Relaxed structures from a DFT study of interstitial N at the 1/2⟨110⟩ edge dislocation in Rh (Fm-3m)

They can include metastable forms and reference structures, such as a clean host or a free molecule. Learned potentials proposed many of the starting structures, and made any amorphous part.

The defect in the dipole's cell (NRh744), relaxed in PBEsol with the first 498 atoms held:
745
Lattice="41.6992 0 0 0.0692 26.1953 2.3156 0 0 9.2623" pbc="T T T"
Rh 36.153 1.019 0.745
Rh 38.925 1.153 0.724
Rh 0.006 1.285 0.7
Rh 11.214 1.309 0.691
Rh 2.791 1.379 0.671
Rh 5.601 1.407 0.656
Rh 8.422 1.389 0.664
Rh 22.491 7.32 0.716
Rh 25.157 7.276 0.715
Rh 27.825 7.275 0.715
Rh 30.493 7.317 0.715
Rh 19.832 7.403 0.717
Rh 33.156 7.396 0.716
Rh 17.188 7.516 0.725
Rh 35.806 7.503 0.72
Rh 38.43 7.634 0.739
Rh 33.389 0.894 0.767
Rh 14.578 7.658 0.751
Rh 12.017 7.824 0.811
Rh 41.007 7.792 0.788
Rh 1.848 7.905 0.868
Rh 4.384 7.889 0.949
Rh 9.481 7.899 0.9
Rh 6.939 7.875 0.963
Rh 7.033 3.547 1.344
Rh 12.718 3.399 1.441
Rh 1.308 3.503 1.411
Rh 9.903 3.521 1.391
Rh 4.162 3.551 1.354
Rh 31.953 3.004 1.519
Rh 34.696 3.109 1.502
Rh 37.447 3.234 1.481
Rh 40.213 3.371 1.452
Rh 21.224 9.548 1.485
Rh 23.859 9.484 1.477
Rh 26.498 9.463 1.474
Rh 29.138 9.481 1.477
Rh 31.776 9.541 1.483
Rh 18.597 9.649 1.496
Rh 34.407 9.638 1.492
Rh 15.987 9.783 1.515
Rh 37.022 9.764 1.509
Rh 13.395 9.936 1.548
Rh 39.62 9.91 1.537
Rh 31.661 16.115 1.47
Rh 34.248 16.243 1.51
Rh 36.844 16.389 1.54
Rh 0.509 10.043 1.577
Rh 3.093 10.103 1.615
Rh 5.663 10.103 1.632
Rh 8.229 10.099 1.623
Rh 10.809 10.058 1.59
Rh 39.457 16.518 1.558
Rh 0.388 16.619 1.567
Rh 10.941 16.633 1.568
Rh 3.026 16.684 1.574
Rh 5.665 16.708 1.577
Rh 8.304 16.691 1.575
Rh 5.607 5.671 1.94
Rh 2.731 5.662 2.002
Rh 8.459 5.662 1.965
Rh 11.401 5.601 2.108
Rh 16.992 5.339 2.244
Rh 35.967 5.327 2.25
Rh 14.24 5.472 2.208
Rh 38.702 5.452 2.223
Rh 41.498 5.583 2.156
Rh 27.812 11.662 2.229
Rh 30.432 11.698 2.241
Rh 7.062 25.436 2.25
Rh 27.836 5.09 2.277
Rh 30.541 5.136 2.273
Rh 33.25 5.219 2.264
Rh 33.052 11.78 2.257
Rh 17.351 11.916 2.278
Rh 35.662 11.901 2.276
Rh 38.263 12.043 2.299
Rh 14.754 12.065 2.305
Rh 12.157 12.201 2.336
Rh 40.862 12.181 2.328
Rh 32.866 18.359 2.256
Rh 35.438 18.519 2.309
Rh 38.056 18.652 2.33
Rh 1.667 18.846 2.336
Rh 40.704 18.763 2.335
Rh 4.334 18.893 2.336
Rh 7.002 18.897 2.336
Rh 9.669 18.858 2.336
Rh 34.92 25 2.33
Rh 37.693 25.135 2.309
Rh 40.458 25.262 2.287
Rh 1.52 25.368 2.266
Rh 4.286 25.429 2.251
Rh 9.834 25.385 2.261
Rh 1.765 12.274 2.36
Rh 4.365 12.309 2.383
Rh 6.959 12.308 2.386
Rh 9.555 12.281 2.368
Rh 37.538 1.086 3.05
Rh 12.607 1.247 3.021
Rh 40.314 1.221 3.028
Rh 1.398 1.339 3
Rh 4.191 1.401 2.976
Rh 7.014 1.404 2.972
Rh 9.82 1.358 2.991
Rh 23.824 7.293 3.031
Rh 26.491 7.27 3.03
Rh 29.16 7.291 3.031
Rh 21.16 7.357 3.032
Rh 31.826 7.352 3.031
Rh 34.484 7.447 3.033
Rh 18.507 7.456 3.035
Rh 15.878 7.583 3.05
Rh 37.122 7.566 3.042
Rh 31.704 13.924 3.019
Rh 34.305 14.039 3.05
Rh 32.009 0.839 3.093
Rh 34.77 0.955 3.071
Rh 13.291 7.742 3.093
Rh 39.725 7.71 3.074
Rh 0.58 7.864 3.14
Rh 36.904 14.182 3.078
Rh 13.514 14.338 3.102
Rh 39.507 14.319 3.099
Rh 0.423 14.427 3.116
Rh 10.9 14.44 3.12
Rh 3.044 14.491 3.131
Rh 5.663 14.512 3.139
Rh 8.281 14.496 3.134
Rh 36.52 20.767 3.131
Rh 39.245 20.887 3.111
Rh 0.26 20.987 3.099
Rh 11.084 21.003 3.098
Rh 2.967 21.057 3.092
Rh 5.671 21.086 3.089
Rh 8.376 21.067 3.091
Rh 3.115 7.908 3.229
Rh 10.748 7.88 3.169
Rh 33.753 20.635 3.176
Rh 5.66 7.875 3.282
Rh 8.213 7.888 3.255
Rh 2.727 3.541 3.696
Rh 5.598 3.55 3.658
Rh 8.47 3.543 3.677
Rh 11.318 3.47 3.736
Rh 30.584 2.962 3.841
Rh 33.324 3.054 3.827
Rh 36.07 3.17 3.808
Rh 14.108 3.325 3.774
Rh 38.828 3.302 3.783
Rh 41.604 3.441 3.75
Rh 22.541 9.511 3.796
Rh 25.179 9.468 3.791
Rh 27.818 9.467 3.79
Rh 30.457 9.506 3.795
Rh 19.909 9.594 3.805
Rh 33.093 9.586 3.803
Rh 17.29 9.713 3.82
Rh 35.717 9.698 3.815
Rh 38.323 9.835 3.837
Rh 14.689 9.859 3.846
Rh 32.954 16.171 3.806
Rh 35.545 16.317 3.842
Rh 1.567 23.199 3.843
Rh 9.782 23.215 3.841
Rh 4.304 23.256 3.836
Rh 7.043 23.263 3.835
Rh 12.102 10.006 3.884
Rh 40.914 9.983 3.872
Rh 1.802 10.084 3.913
Rh 4.38 10.106 3.942
Rh 6.945 10.101 3.946
Rh 9.517 10.087 3.924
Rh 38.149 16.457 3.866
Rh 12.256 16.589 3.879
Rh 40.77 16.573 3.879
Rh 1.706 16.656 3.886
Rh 4.346 16.701 3.892
Rh 6.985 16.704 3.892
Rh 9.623 16.667 3.887
Rh 35.018 22.852 3.903
Rh 37.778 22.985 3.877
Rh 40.526 23.104 3.858
Rh 9.921 5.642 4.338
Rh 4.181 5.672 4.271
Rh 7.027 5.668 4.258
Rh 1.252 5.631 4.398
Rh 15.623 5.404 4.545
Rh 12.839 5.542 4.488
Rh 40.089 5.519 4.515
Rh 26.484 5.084 4.593
Rh 29.188 5.107 4.591
Rh 31.895 5.173 4.585
Rh 18.355 5.279 4.57
Rh 34.607 5.27 4.573
Rh 37.33 5.388 4.554
Rh 29.122 11.675 4.55
Rh 31.743 11.733 4.564
Rh 34.359 11.836 4.581
Rh 16.052 11.989 4.606
Rh 36.964 11.971 4.602
Rh 13.456 12.138 4.636
Rh 39.562 12.115 4.629
Rh 34.145 18.441 4.602
Rh 36.742 18.589 4.638
Rh 39.378 18.711 4.65
Rh 36.308 25.068 4.635
Rh 39.076 25.2 4.614
Rh 0.14 25.319 4.592
Rh 11.216 25.34 4.587
Rh 2.901 25.405 4.573
Rh 5.673 25.44 4.565
Rh 8.449 25.417 4.569
Rh 0.464 12.235 4.659
Rh 10.856 12.248 4.668
Rh 3.066 12.298 4.689
Rh 5.662 12.311 4.703
Rh 8.256 12.3 4.695
Rh 0.334 18.808 4.651
Rh 11.001 18.823 4.651
Rh 3 18.874 4.652
Rh 5.669 18.9 4.652
Rh 8.336 18.883 4.652
Rh 33.53 24.933 4.658
Rh 0.006 1.285 5.331
Rh 11.214 1.309 5.322
Rh 2.791 1.379 5.302
Rh 5.601 1.407 5.287
Rh 8.422 1.389 5.295
Rh 22.491 7.32 5.347
Rh 25.157 7.276 5.346
Rh 27.825 7.275 5.346
Rh 30.493 7.317 5.347
Rh 19.832 7.403 5.348
Rh 33.156 7.396 5.347
Rh 30.403 13.889 5.319
Rh 33.389 0.894 5.398
Rh 36.153 1.019 5.376
Rh 38.925 1.153 5.355
Rh 17.188 7.516 5.356
Rh 35.806 7.503 5.351
Rh 38.43 7.634 5.37
Rh 14.578 7.658 5.382
Rh 12.017 7.824 5.443
Rh 41.007 7.792 5.419
Rh 33.005 13.975 5.351
Rh 35.604 14.11 5.38
Rh 38.204 14.253 5.405
Rh 12.208 14.394 5.427
Rh 40.813 14.378 5.423
Rh 1.733 14.465 5.44
Rh 9.59 14.474 5.443
Rh 37.885 20.829 5.435
Rh 40.603 20.94 5.42
Rh 1.614 21.026 5.41
Rh 9.729 21.04 5.409
Rh 4.32 21.077 5.406
Rh 7.023 21.083 5.405
Rh 1.848 7.905 5.5
Rh 9.481 7.899 5.531
Rh 4.354 14.506 5.452
Rh 6.972 14.509 5.454
Rh 35.145 20.702 5.464
Rh 4.384 7.889 5.58
Rh 6.939 7.875 5.594
Rh 1.308 3.503 6.042
Rh 7.033 3.547 5.975
Rh 9.903 3.521 6.022
Rh 4.162 3.551 5.985
Rh 34.696 3.109 6.133
Rh 37.447 3.234 6.112
Rh 12.718 3.399 6.072
Rh 40.213 3.371 6.083
Rh 21.224 9.548 6.116
Rh 23.859 9.484 6.108
Rh 26.498 9.463 6.105
Rh 29.138 9.481 6.108
Rh 31.776 9.541 6.114
Rh 18.597 9.649 6.127
Rh 34.407 9.638 6.123
Rh 15.987 9.783 6.147
Rh 37.022 9.764 6.14
Rh 31.661 16.115 6.101
Rh 34.248 16.243 6.141
Rh 5.673 23.266 6.15
Rh 31.953 3.004 6.15
Rh 13.395 9.936 6.179
Rh 39.62 9.91 6.169
Rh 0.509 10.043 6.208
Rh 3.093 10.103 6.246
Rh 10.809 10.058 6.221
Rh 36.844 16.389 6.171
Rh 39.457 16.518 6.189
Rh 0.388 16.619 6.198
Rh 10.941 16.633 6.199
Rh 3.026 16.684 6.205
Rh 5.665 16.708 6.208
Rh 8.304 16.691 6.206
Rh 33.633 22.782 6.235
Rh 36.4 22.92 6.205
Rh 39.153 23.047 6.183
Rh 0.198 23.155 6.166
Rh 2.935 23.233 6.154
Rh 8.413 23.245 6.153
Rh 11.152 23.174 6.163
Rh 5.663 10.103 6.263
Rh 8.229 10.099 6.254
Rh 2.731 5.662 6.633
Rh 5.607 5.671 6.571
Rh 8.459 5.662 6.597
Rh 11.401 5.601 6.739
Rh 14.24 5.472 6.839
Rh 41.498 5.583 6.787
Rh 27.836 5.09 6.908
Rh 30.541 5.136 6.904
Rh 33.25 5.219 6.895
Rh 16.992 5.339 6.875
Rh 35.967 5.327 6.881
Rh 38.702 5.452 6.854
Rh 27.812 11.662 6.861
Rh 30.432 11.698 6.872
Rh 33.052 11.78 6.888
Rh 17.351 11.916 6.909
Rh 35.662 11.901 6.907
Rh 38.263 12.043 6.93
Rh 14.754 12.065 6.936
Rh 32.866 18.359 6.887
Rh 35.438 18.519 6.94
Rh 37.693 25.135 6.94
Rh 40.458 25.262 6.919
Rh 1.52 25.368 6.897
Rh 4.286 25.429 6.883
Rh 7.062 25.436 6.881
Rh 9.834 25.385 6.892
Rh 12.157 12.201 6.967
Rh 40.862 12.181 6.959
Rh 1.765 12.274 6.991
Rh 4.365 12.309 7.014
Rh 6.959 12.308 7.017
Rh 9.555 12.281 6.999
Rh 38.056 18.652 6.961
Rh 1.667 18.846 6.967
Rh 40.704 18.763 6.967
Rh 4.334 18.893 6.967
Rh 7.002 18.897 6.967
Rh 9.669 18.858 6.967
Rh 34.92 25 6.961
Rh 1.398 1.339 7.631
Rh 4.191 1.401 7.607
Rh 7.014 1.404 7.603
Rh 9.82 1.358 7.622
Rh 31.704 13.924 7.65
Rh 32.009 0.839 7.724
Rh 34.77 0.955 7.702
Rh 37.538 1.086 7.681
Rh 12.607 1.247 7.652
Rh 40.314 1.221 7.659
Rh 23.824 7.293 7.662
Rh 26.491 7.27 7.661
Rh 29.16 7.291 7.662
Rh 21.16 7.357 7.663
Rh 31.826 7.352 7.662
Rh 34.484 7.447 7.663
Rh 18.507 7.456 7.666
Rh 15.878 7.583 7.681
Rh 37.122 7.566 7.673
Rh 13.291 7.742 7.723
Rh 39.725 7.71 7.705
Rh 34.305 14.039 7.682
Rh 36.904 14.182 7.709
Rh 13.514 14.338 7.733
Rh 39.507 14.319 7.73
Rh 0.423 14.427 7.747
Rh 39.245 20.887 7.742
Rh 0.26 20.987 7.73
Rh 11.084 21.003 7.729
Rh 2.967 21.057 7.723
Rh 5.671 21.086 7.721
Rh 8.376 21.067 7.722
Rh 0.58 7.864 7.771
Rh 10.748 7.88 7.8
Rh 10.9 14.44 7.751
Rh 3.044 14.491 7.762
Rh 5.663 14.512 7.77
Rh 8.281 14.496 7.765
Rh 33.753 20.635 7.808
Rh 36.52 20.767 7.763
Rh 3.115 7.909 7.86
Rh 5.66 7.875 7.913
Rh 8.213 7.888 7.885
Rh 2.727 3.541 8.327
Rh 5.598 3.55 8.288
Rh 8.47 3.543 8.308
Rh 36.07 3.17 8.439
Rh 14.108 3.325 8.405
Rh 38.828 3.302 8.414
Rh 41.604 3.441 8.381
Rh 11.318 3.469 8.366
Rh 22.541 9.511 8.427
Rh 25.179 9.468 8.421
Rh 27.818 9.467 8.421
Rh 30.457 9.506 8.426
Rh 19.909 9.594 8.436
Rh 33.093 9.586 8.434
Rh 35.717 9.698 8.446
Rh 32.954 16.171 8.437
Rh 30.584 2.962 8.472
Rh 33.324 3.054 8.457
Rh 17.29 9.713 8.451
Rh 38.323 9.835 8.468
Rh 14.689 9.859 8.477
Rh 12.102 10.006 8.515
Rh 40.914 9.983 8.503
Rh 1.802 10.084 8.544
Rh 35.545 16.317 8.473
Rh 38.149 16.457 8.497
Rh 12.256 16.589 8.51
Rh 40.77 16.573 8.51
Rh 1.706 16.656 8.517
Rh 4.346 16.701 8.523
Rh 6.985 16.704 8.523
Rh 9.623 16.667 8.518
Rh 35.018 22.852 8.534
Rh 37.778 22.985 8.508
Rh 40.526 23.104 8.489
Rh 1.567 23.199 8.474
Rh 9.782 23.215 8.472
Rh 4.304 23.256 8.467
Rh 7.043 23.263 8.466
Rh 4.38 10.106 8.573
Rh 6.945 10.101 8.577
Rh 9.517 10.087 8.555
Rh 4.181 5.672 8.902
Rh 7.027 5.668 8.889
Rh 1.251 5.631 9.029
Rh 9.921 5.642 8.969
Rh 12.839 5.542 9.119
Rh 40.089 5.519 9.145
Rh 26.484 5.084 9.224
Rh 29.188 5.107 9.222
Rh 31.895 5.173 9.216
Rh 18.355 5.279 9.201
Rh 34.607 5.27 9.204
Rh 15.623 5.404 9.176
Rh 37.33 5.388 9.185
Rh 29.122 11.675 9.181
Rh 31.743 11.733 9.195
Rh 34.359 11.836 9.212
Rh 16.052 11.989 9.237
Rh 36.964 11.971 9.233
Rh 34.145 18.441 9.233
Rh 39.076 25.2 9.245
Rh 0.14 25.319 9.223
Rh 11.216 25.34 9.218
Rh 2.901 25.405 9.204
Rh 5.673 25.44 9.196
Rh 8.449 25.417 9.2
Rh 13.456 12.138 9.266
Rh 39.562 12.115 9.259
Rh 0.464 12.235 9.29
Rh 10.856 12.248 9.299
Rh 3.066 12.298 9.32
Rh 5.662 12.311 9.334
Rh 8.256 12.3 9.326
Rh 36.742 18.589 9.269
Rh 39.378 18.711 9.28
Rh 0.334 18.808 9.282
Rh 11.001 18.823 9.282
Rh 3 18.874 9.282
Rh 5.669 18.9 9.283
Rh 8.336 18.883 9.282
Rh 33.53 24.933 9.288
Rh 36.308 25.068 9.266
Rh 30.403 13.889 9.95
Rh 33.005 13.975 9.982
Rh 35.604 14.11 10.011
Rh 38.204 14.253 10.035
Rh 1.614 21.026 10.041
Rh 9.729 21.04 10.04
Rh 4.32 21.078 10.036
Rh 7.023 21.083 10.036
Rh 12.208 14.394 10.057
Rh 40.813 14.378 10.054
Rh 1.733 14.465 10.071
Rh 4.354 14.506 10.083
Rh 6.972 14.509 10.085
Rh 9.59 14.474 10.074
Rh 35.145 20.702 10.095
Rh 37.885 20.829 10.066
Rh 40.603 20.94 10.051
Rh 36.4 22.92 10.836
Rh 39.153 23.047 10.813
Rh 0.198 23.155 10.796
Rh 2.935 23.233 10.785
Rh 8.413 23.245 10.784
Rh 11.152 23.174 10.794
Rh 5.673 23.266 10.781
Rh 33.633 22.782 10.866
Rh 16.774 1.041 0.736
Rh 13.996 1.18 0.717
Rh 25.084 0.724 0.793
Rh 27.867 0.741 0.8
Rh 22.315 0.785 0.776
Rh 30.633 0.798 0.788
Rh 19.545 0.903 0.753
Rh 23.948 16.059 1.436
Rh 26.513 16.057 1.424
Rh 29.081 16.059 1.437
Rh 23.739 2.924 1.524
Rh 26.476 2.899 1.53
Rh 29.216 2.933 1.529
Rh 21.001 3.004 1.512
Rh 18.252 3.121 1.494
Rh 15.492 3.256 1.472
Rh 21.362 16.119 1.473
Rh 18.778 16.263 1.511
Rh 16.182 16.407 1.54
Rh 13.569 16.534 1.557
Rh 25.246 18.279 2.103
Rh 27.797 18.269 2.112
Rh 22.575 11.701 2.243
Rh 25.195 11.659 2.231
Rh 22.716 18.243 2.174
Rh 30.331 18.257 2.182
Rh 22.427 5.136 2.27
Rh 25.132 5.087 2.276
Rh 19.716 5.224 2.26
Rh 19.957 11.789 2.259
Rh 20.177 18.39 2.264
Rh 17.592 18.536 2.306
Rh 14.972 18.669 2.326
Rh 12.328 18.778 2.333
Rh 20.926 24.874 2.334
Rh 18.126 25.023 2.316
Rh 15.356 25.161 2.299
Rh 12.594 25.287 2.281
Rh 23.711 24.755 2.369
Rh 26.561 24.764 2.397
Rh 29.368 24.794 2.386
Rh 32.146 24.876 2.356
Rh 15.386 1.111 3.043
Rh 21.312 13.928 3.021
Rh 23.913 13.866 2.992
Rh 26.507 13.853 2.982
Rh 29.103 13.865 2.992
Rh 23.703 0.747 3.104
Rh 26.473 0.724 3.111
Rh 20.929 0.84 3.082
Rh 29.251 0.764 3.111
Rh 18.158 0.973 3.061
Rh 18.712 14.054 3.052
Rh 16.117 14.201 3.079
Rh 19.171 20.645 3.119
Rh 16.48 20.785 3.115
Rh 13.779 20.906 3.102
Rh 22.004 20.49 3.161
Rh 30.892 20.531 3.298
Rh 25.229 20.476 3.425
Rh 28.018 20.492 3.414
Rh 25.23 16.055 3.744
Rh 27.795 16.056 3.743
Rh 25.108 2.905 3.844
Rh 27.846 2.911 3.845
Rh 22.371 2.958 3.833
Rh 19.628 3.059 3.819
Rh 16.872 3.188 3.801
Rh 22.657 16.074 3.769
Rh 30.37 16.076 3.767
Rh 20.067 16.174 3.806
Rh 17.481 16.337 3.843
Rh 14.878 16.473 3.865
Rh 32.246 22.717 3.938
Rh 20.715 22.756 3.887
Rh 17.996 22.876 3.886
Rh 15.253 23.01 3.867
Rh 12.514 23.126 3.853
Rh 23.706 22.597 3.964
Rh 26.599 22.62 4.026
Rh 29.437 22.636 3.996
Rh 23.974 18.272 4.44
Rh 26.522 18.278 4.415
Rh 26.503 11.655 4.545
Rh 21.438 18.258 4.544
Rh 29.065 18.252 4.459
Rh 31.596 18.294 4.536
Rh 23.78 5.105 4.589
Rh 21.072 5.175 4.581
Rh 21.266 11.738 4.567
Rh 23.885 11.676 4.552
Rh 18.653 11.849 4.584
Rh 18.891 18.471 4.603
Rh 16.286 18.604 4.635
Rh 13.652 18.726 4.645
Rh 19.516 24.952 4.646
Rh 16.736 25.095 4.624
Rh 13.974 25.226 4.606
Rh 25.133 24.745 4.703
Rh 22.319 24.831 4.665
Rh 27.973 24.776 4.708
Rh 30.759 24.828 4.687
N 22.384 21.317 4.904
Rh 13.996 1.181 5.348
Rh 22.612 13.892 5.322
Rh 25.21 13.858 5.301
Rh 27.804 13.854 5.3
Rh 25.086 0.73 5.429
Rh 27.87 0.745 5.431
Rh 22.316 0.784 5.407
Rh 30.633 0.798 5.419
Rh 19.551 0.9 5.387
Rh 16.774 1.042 5.368
Rh 20.011 13.982 5.354
Rh 17.415 14.129 5.382
Rh 14.817 14.271 5.406
Rh 17.832 20.72 5.438
Rh 15.127 20.847 5.422
Rh 12.431 20.958 5.416
Rh 20.597 20.561 5.509
Rh 32.349 20.574 5.537
Rh 29.448 20.503 5.686
Rh 23.87 20.455 5.8
Rh 26.62 20.488 5.752
Rh 21.001 3.004 6.141
Rh 18.253 3.121 6.125
Rh 15.492 3.256 6.104
Rh 21.362 16.115 6.108
Rh 23.944 16.069 6.069
Rh 26.51 16.055 6.056
Rh 29.08 16.059 6.068
Rh 18.776 16.257 6.141
Rh 23.739 2.924 6.155
Rh 26.478 2.904 6.162
Rh 29.218 2.935 6.161
Rh 16.181 16.406 6.171
Rh 13.569 16.534 6.188
Rh 19.345 22.808 6.225
Rh 16.622 22.945 6.191
Rh 13.885 23.071 6.176
Rh 28.023 22.626 6.333
Rh 22.251 22.666 6.334
Rh 30.851 22.664 6.28
Rh 25.243 22.637 6.372
Rh 25.251 18.287 6.747
Rh 27.798 18.266 6.745
Rh 22.701 18.273 6.804
Rh 30.331 18.257 6.813
Rh 22.427 5.136 6.901
Rh 25.131 5.088 6.907
Rh 19.716 5.224 6.891
Rh 22.575 11.702 6.874
Rh 25.194 11.661 6.862
Rh 19.958 11.789 6.891
Rh 20.168 18.364 6.893
Rh 17.591 18.536 6.937
Rh 15.355 25.163 6.932
Rh 12.593 25.287 6.912
Rh 14.972 18.668 6.957
Rh 12.328 18.778 6.964
Rh 23.744 24.765 7.001
Rh 26.575 24.779 7.033
Rh 29.372 24.795 7.017
Rh 20.917 24.867 6.96
Rh 32.148 24.876 6.988
Rh 18.125 25.026 6.953
Rh 23.912 13.871 7.624
Rh 26.507 13.854 7.614
Rh 29.103 13.865 7.623
Rh 23.698 0.745 7.735
Rh 26.479 0.73 7.747
Rh 20.933 0.838 7.711
Rh 29.253 0.765 7.743
Rh 18.163 0.969 7.691
Rh 15.387 1.11 7.673
Rh 21.311 13.93 7.654
Rh 18.712 14.053 7.684
Rh 16.117 14.201 7.711
Rh 16.489 20.785 7.747
Rh 13.786 20.906 7.736
Rh 19.224 20.644 7.758
Rh 30.897 20.531 7.928
Rh 22.254 20.509 8.04
Rh 28.008 20.491 8.049
Rh 25.196 20.497 8.103
Rh 19.629 3.059 8.449
Rh 16.875 3.186 8.43
Rh 22.657 16.083 8.401
Rh 25.228 16.061 8.376
Rh 27.794 16.055 8.374
Rh 30.37 16.076 8.399
Rh 20.07 16.182 8.439
Rh 25.107 2.904 8.475
Rh 27.847 2.912 8.477
Rh 22.37 2.957 8.466
Rh 17.48 16.335 8.474
Rh 14.878 16.474 8.497
Rh 20.786 22.699 8.533
Rh 18.008 22.875 8.523
Rh 15.258 23.01 8.499
Rh 12.517 23.126 8.484
Rh 23.726 22.616 8.642
Rh 29.437 22.632 8.625
Rh 32.247 22.717 8.57
Rh 26.602 22.628 8.672
Rh 26.523 18.277 9.049
Rh 23.97 18.285 9.08
Rh 29.065 18.252 9.089
Rh 23.78 5.105 9.22
Rh 21.072 5.175 9.212
Rh 21.265 11.739 9.198
Rh 23.884 11.676 9.182
Rh 26.504 11.654 9.175
Rh 18.653 11.849 9.215
Rh 21.434 18.292 9.173
Rh 31.596 18.293 9.168
Rh 18.887 18.46 9.233
Rh 13.974 25.226 9.238
Rh 16.286 18.605 9.265
Rh 13.652 18.727 9.277
Rh 22.325 24.809 9.29
Rh 25.15 24.766 9.34
Rh 27.976 24.778 9.344
Rh 30.76 24.827 9.319
Rh 19.528 24.945 9.271
Rh 16.74 25.093 9.256
Rh 25.211 13.854 9.932
Rh 27.804 13.855 9.931
Rh 22.612 13.893 9.952
Rh 20.011 13.986 9.985
Rh 17.415 14.127 10.013
Rh 14.817 14.271 10.037
Rh 12.429 20.958 10.046
Rh 20.574 20.576 10.092
Rh 17.848 20.721 10.066
Rh 15.136 20.848 10.054
Rh 32.344 20.575 10.17
Rh 29.437 20.502 10.316
Rh 23.72 20.511 10.387
Rh 26.599 20.493 10.383
Rh 22.182 22.648 10.835
Rh 19.393 22.805 10.841
Rh 16.626 22.945 10.822
Rh 13.885 23.07 10.806
Rh 30.846 22.663 10.91
Rh 25.155 22.614 10.975
Rh 28.017 22.625 10.965
